Relaxed structures from a DFT study of the Σ3 (111)[1-10] symmetric tilt grain boundary in bcc Ta

They can include metastable forms and reference structures, such as a clean host or a free molecule. Learned potentials proposed many of the starting structures, and made any amorphous part.

The cleaved cell (Ta118, net moment 3.2 μB), relaxed in r2SCAN with forces of up to 0.12 eV/Å left:
118
Lattice="9.3474 0 0 4.6737 8.0951 0 0 0 41.5503" pbc="T T F"
Ta 4.674 5.313 6.832
Ta 9.348 5.314 6.843
Ta 4.674 2.614 7.609
Ta 9.348 2.618 7.601
Ta 7.007 6.774 7.56
Ta 11.689 6.774 7.56
Ta 7.008 4.113 8.362
Ta 11.688 4.113 8.362
Ta 9.348 7.947 8.41
Ta 4.674 7.956 8.41
Ta 2.339 1.358 9.169
Ta 7.01 1.358 9.169
Ta 4.674 5.335 9.439
Ta 9.348 5.338 9.448
Ta 4.674 2.657 10.266
Ta 9.348 2.662 10.257
Ta 7.012 6.74 10.328
Ta 11.684 6.74 10.328
Ta 2.334 4.004 11.244
Ta 7.015 4.004 11.244
Ta 4.674 8.093 11.226
Ta 9.348 8.083 11.248
Ta 2.331 1.317 12.172
Ta 7.017 1.317 12.172
Ta 4.674 5.398 12.212
Ta 9.348 5.395 12.226
Ta 4.674 2.678 13.107
Ta 9.348 2.69 13.108
Ta 7.021 6.737 13.166
Ta 11.675 6.737 13.166
Ta 4.674 8.089 14.041
Ta 7.019 4.036 14.09
Ta 11.677 4.036 14.09
Ta 9.348 8.074 14.094
Ta 2.328 1.333 15.035
Ta 7.021 1.333 15.035
Ta 4.674 5.392 15.052
Ta 9.348 5.384 15.16
Ta 4.674 2.683 15.93
Ta 9.348 2.668 15.999
Ta 7 6.744 16.006
Ta 11.696 6.744 16.006
Ta 7.048 4.054 16.931
Ta 11.647 4.054 16.931
Ta 9.348 8.037 16.945
Ta 4.674 8.083 16.932
Ta 2.365 1.35 17.907
Ta 6.983 1.35 17.907
Ta 4.674 5.35 17.909
Ta 9.348 5.382 18.521
Ta 4.674 2.682 18.645
Ta 9.348 2.56 18.775
Ta 6.902 6.796 18.783
Ta 11.794 6.796 18.783
Ta 4.674 0.081 19.757
Ta 2.422 3.983 19.75
Ta 6.926 3.983 19.75
Ta 4.674 8.084 19.806
Ta 2.164 1.237 21.236
Ta 7.184 1.237 21.236
Ta 4.674 2.682 21.228
Ta 9.348 3.675 21.233
Ta 4.674 5.579 21.226
Ta 7.875 6.229 21.234
Ta 10.821 6.229 21.234
Ta 4.674 0.076 22.707
Ta 2.42 3.981 22.705
Ta 6.929 3.981 22.705
Ta 4.674 8.074 22.666
Ta 9.348 2.547 23.695
Ta 6.898 6.791 23.696
Ta 11.798 6.791 23.696
Ta 4.674 2.677 23.816
Ta 9.348 5.375 23.923
Ta 2.365 1.344 24.56
Ta 6.984 1.344 24.56
Ta 4.674 5.343 24.558
Ta 7.053 4.05 25.514
Ta 11.643 4.05 25.514
Ta 9.348 8.026 25.515
Ta 4.674 8.073 25.538
Ta 4.674 2.676 26.52
Ta 9.348 2.665 26.481
Ta 7.001 6.729 26.481
Ta 11.695 6.729 26.481
Ta 9.348 5.375 27.338
Ta 2.331 1.323 27.433
Ta 7.017 1.323 27.433
Ta 4.674 5.382 27.432
Ta 7.028 4.035 28.355
Ta 11.668 4.035 28.355
Ta 9.348 8.053 28.356
Ta 4.674 8.073 28.466
Ta 4.674 2.675 29.293
Ta 9.348 2.701 29.35
Ta 7.033 6.711 29.35
Ta 11.663 6.711 29.35
Ta 2.325 1.319 30.26
Ta 7.023 1.319 30.26
Ta 4.674 5.388 30.26
Ta 9.348 5.374 30.286
Ta 2.331 4.028 31.179
Ta 7.017 4.028 31.179
Ta 4.674 8.072 31.248
Ta 9.348 8.065 31.179
Ta 4.674 2.675 32.071
Ta 9.348 2.653 32.319
Ta 6.992 6.734 32.319
Ta 11.704 6.734 32.319
Ta 2.422 1.375 33.097
Ta 6.927 1.375 33.097
Ta 4.674 5.276 33.097
Ta 9.348 5.373 33.083
Ta 4.674 8.071 33.799
Ta 2.34 4.024 33.865
Ta 7.009 4.024 33.865
Ta 9.348 8.075 33.865
Ta 4.674 2.676 34.718

The cleaved cell (Ta118), relaxed in r2SCAN:
118
Lattice="9.3474 0 0 4.6737 8.0951 0 0 0 41.5503" pbc="T T F"
Ta 13.79 7.963 6.883
Ta 7.039 1.474 7.663
Ta 9.186 5.305 7.714
Ta 4.795 5.361 7.663
Ta 4.547 2.627 8.447
Ta 9.478 2.576 8.44
Ta 11.71 6.762 8.367
Ta 6.969 6.922 8.44
Ta 7.02 4.055 9.179
Ta 11.683 4.15 9.29
Ta 9.435 8.045 9.29
Ta 13.965 8.064 9.453
Ta 2.395 1.384 10.132
Ta 7.009 1.387 10.333
Ta 4.705 5.378 10.333
Ta 9.334 5.39 10.295
Ta 4.668 2.697 11.212
Ta 9.359 2.708 11.215
Ta 7.023 6.753 11.215
Ta 11.664 6.736 11.255
Ta 4.646 0.01 12.175
Ta 9.347 0.001 12.185
Ta 2.331 4.021 12.175
Ta 6.996 4.041 12.154
Ta 2.317 1.339 13.107
Ta 6.987 1.33 13.132
Ta 4.644 5.388 13.132
Ta 9.336 5.391 13.116
Ta 4.646 2.683 14.056
Ta 9.325 2.697 14.062
Ta 6.997 6.729 14.062
Ta 11.65 6.728 14.102
Ta 6.999 4.042 15.022
Ta 11.653 4.037 15.028
Ta 9.322 8.075 15.028
Ta 14.001 8.085 14.995
Ta 2.314 1.337 15.974
Ta 6.997 1.341 15.98
Ta 4.658 5.391 15.98
Ta 9.327 5.386 16.072
Ta 4.657 2.69 16.872
Ta 9.334 2.672 16.925
Ta 6.979 6.75 16.925
Ta 11.677 6.743 16.932
Ta 7.034 4.062 17.857
Ta 11.63 4.06 17.866
Ta 9.33 8.044 17.866
Ta 14.004 8.087 17.866
Ta 2.354 1.36 18.843
Ta 6.961 1.361 18.848
Ta 4.658 5.35 18.848
Ta 9.331 5.389 19.458
Ta 4.658 2.691 19.595
Ta 9.331 2.563 19.705
Ta 6.884 6.801 19.705
Ta 11.779 6.802 19.713
Ta 4.653 0.088 20.683
Ta 2.402 3.988 20.683
Ta 6.906 3.989 20.68
Ta 14.007 8.088 20.735
Ta 7.159 1.244 22.144
Ta 4.655 5.58 22.144
Ta 2.146 1.24 22.16
Ta 4.652 2.687 22.183
Ta 9.324 3.681 22.159
Ta 7.849 6.237 22.159
Ta 10.797 6.235 22.16
Ta 4.65 0.085 23.634
Ta 2.397 3.987 23.634
Ta 6.904 3.987 23.633
Ta 13.995 8.081 23.586
Ta 9.325 2.559 24.612
Ta 6.878 6.798 24.612
Ta 11.768 6.796 24.612
Ta 4.648 2.685 24.773
Ta 9.323 5.384 24.874
Ta 2.339 1.352 25.476
Ta 6.959 1.352 25.472
Ta 4.649 5.353 25.472
Ta 7.016 4.052 26.441
Ta 11.629 4.053 26.442
Ta 9.324 8.047 26.442
Ta 13.996 8.082 26.451
Ta 9.323 2.669 27.389
Ta 6.971 6.742 27.389
Ta 11.674 6.742 27.39
Ta 4.649 2.685 27.472
Ta 9.323 5.384 28.215
Ta 2.296 1.327 28.37
Ta 7.001 1.327 28.369
Ta 4.649 5.402 28.369
Ta 7.005 4.046 29.293
Ta 11.64 4.046 29.294
Ta 9.323 8.059 29.294
Ta 13.996 8.082 29.353
Ta 9.322 2.668 30.244
Ta 6.97 6.742 30.244
Ta 11.675 6.742 30.245
Ta 4.649 2.686 30.285
Ta 9.323 5.384 31.119
Ta 2.295 1.326 31.205
Ta 7.003 1.326 31.206
Ta 4.649 5.404 31.206
Ta 4.649 0.017 32.067
Ta 2.338 4.019 32.067
Ta 6.96 4.02 32.066
Ta 13.996 8.082 32.335
Ta 9.323 2.812 33.113
Ta 7.096 6.67 33.113
Ta 11.55 6.67 33.113
Ta 4.65 2.686 33.204
Ta 2.205 1.274 33.944
Ta 7.095 1.274 33.945
Ta 4.65 5.509 33.945
Ta 9.324 5.384 34.009
Ta 4.65 0.124 34.667
Ta 2.431 3.967 34.667
Ta 6.869 3.967 34.667
